Relaxed structures: Hg0.6875Cd0.0625Mg0.25S0.875Se0.125/ZnS0.5Se0.5 on GaAs(001)

Each layer is strained to the substrate's lattice, and an alloy is one quasirandom cell.

Bulk Hg0.6875Cd0.0625Mg0.25S0.875Se0.125, strained in its (001) plane (1 Cd, 11 Hg, 4 Mg, 14 S and 2 Se atoms), relaxed in r2SCAN+rVV10:
32
Lattice="7.9917 0 0 0 7.9917 0 0 0 12.3933" pbc="T T T"
Hg 0.007 4.014 0.762
Hg 3.977 4.129 0.79
Mg 3.969 7.879 0.823
Hg 7.982 7.958 0.779
S 6.003 4.039 2.331
S 2.045 7.886 2.322
S 5.927 7.968 2.271
S 1.981 4.081 2.379
Hg 2.022 1.979 3.789
Hg 5.984 1.997 3.836
Mg 1.997 5.995 3.855
Hg 5.997 6.027 3.945
S 0.016 2.008 5.399
S 3.988 2.014 5.436
S 0.09 5.975 5.353
S 3.901 5.997 5.365
Hg 0.055 7.983 6.928
Cd 3.933 7.983 6.923
Hg 0.004 4 6.983
Hg 3.989 4.022 6.995
Se 5.98 7.897 8.542
S 1.992 4.076 8.589
S 5.997 4.086 8.569
S 2.012 7.885 8.558
Hg 2 1.97 9.99
Hg 6.031 2.042 10.069
Mg 2 5.995 10.105
Mg 5.991 5.935 10.163
S 0.015 5.984 11.514
S 0.04 1.993 11.643
S 3.982 6.092 11.551
Se 3.984 1.947 11.734

A superlattice of the two layers (1 Cd, 17 Hg, 6 Mg, 36 S, 12 Se and 24 Zn atoms), relaxed in r2SCAN:
96
Lattice="7.9917 0 0 0 7.9917 0 0 0 34.5528" pbc="T T T"
Hg 0.005 3.989 0.715
Hg 3.981 4.002 0.729
Hg 7.98 0 0.791
Mg 3.987 0.088 0.831
S 5.93 0.02 2.282
S 6.001 3.987 2.299
S 1.984 4.051 2.339
S 2.057 7.93 2.311
Hg 2.01 1.997 3.83
Mg 1.998 5.992 3.804
Hg 6.009 2.006 3.892
Hg 5.976 5.997 3.88
S 0.08 5.975 5.307
S 3.894 5.994 5.337
S 0.025 2.013 5.452
S 3.989 2.015 5.461
Hg 0.046 7.944 6.94
Cd 3.935 7.962 6.927
Hg 0.004 4.041 7
Hg 3.988 4.04 7.004
S 1.997 4.088 8.608
S 5.994 4.091 8.592
S 2.013 7.88 8.573
Se 5.975 7.883 8.569
Hg 2.013 1.972 10.005
Hg 6.038 2.037 10.093
Mg 2.011 5.998 10.132
Mg 5.984 5.924 10.205
S 0.022 5.97 11.537
S 3.978 6.083 11.593
S 0.051 1.997 11.671
Se 3.986 1.949 11.77
Hg 0.02 4.012 13.203
Hg 3.955 4.123 13.244
Hg 0.009 7.948 13.189
Mg 3.961 7.874 13.252
S 5.933 7.949 14.672
S 6.003 4.041 14.768
S 2.048 7.872 14.765
S 1.973 4.092 14.862
Hg 2.024 1.963 16.249
Hg 5.969 1.971 16.241
Mg 1.984 6.015 16.343
Hg 6.003 6.037 16.376
S 7.98 1.975 17.83
S 4.003 1.973 17.883
S 0.065 6.013 17.859
S 3.922 6.002 17.851
Zn 7.987 0.017 19.13
Zn 4.038 3.994 19.093
Zn 7.948 3.975 19.064
Zn 3.981 7.973 19.148
S 1.979 0.014 20.428
Se 1.984 3.981 20.444
S 6.004 3.987 20.394
S 5.995 7.991 20.4
Zn 5.996 1.989 21.683
Zn 6.04 5.992 21.658
Zn 1.926 6.069 21.742
Zn 1.987 1.924 21.789
S 4.023 1.975 23.01
S 7.957 1.977 23.013
Se 4.012 6.012 23.043
S 7.955 6.015 23.027
Zn 7.919 0.01 24.325
Zn 4.011 3.915 24.332
Zn 7.98 3.99 24.262
Zn 4.073 0.078 24.392
Se 1.977 0.022 25.699
S 6.019 0.024 25.71
Se 1.977 3.973 25.7
Se 6.019 3.977 25.719
Zn 6.011 6.069 27.026
Zn 6.07 1.927 27.087
Zn 1.921 1.995 27.147
Zn 1.995 5.995 27.086
Se 4.018 1.983 28.446
S 7.969 1.981 28.469
Se 4.024 6.013 28.459
Se 7.975 6.007 28.479
Zn 7.983 0.072 29.842
Zn 7.913 3.919 29.799
Zn 4.08 3.989 29.839
Zn 4.008 0.012 29.889
S 1.985 0.032 31.119
S 6.011 0.026 31.142
Se 1.992 3.977 31.135
S 6.006 3.971 31.176
Zn 6.061 6.01 32.393
Zn 1.937 6.069 32.415
Zn 2.02 1.936 32.498
Zn 5.98 1.979 32.481
S 0.002 1.973 33.714
S 7.99 6.015 33.704
Se 4.006 6.117 33.747
S 4.001 1.925 33.775
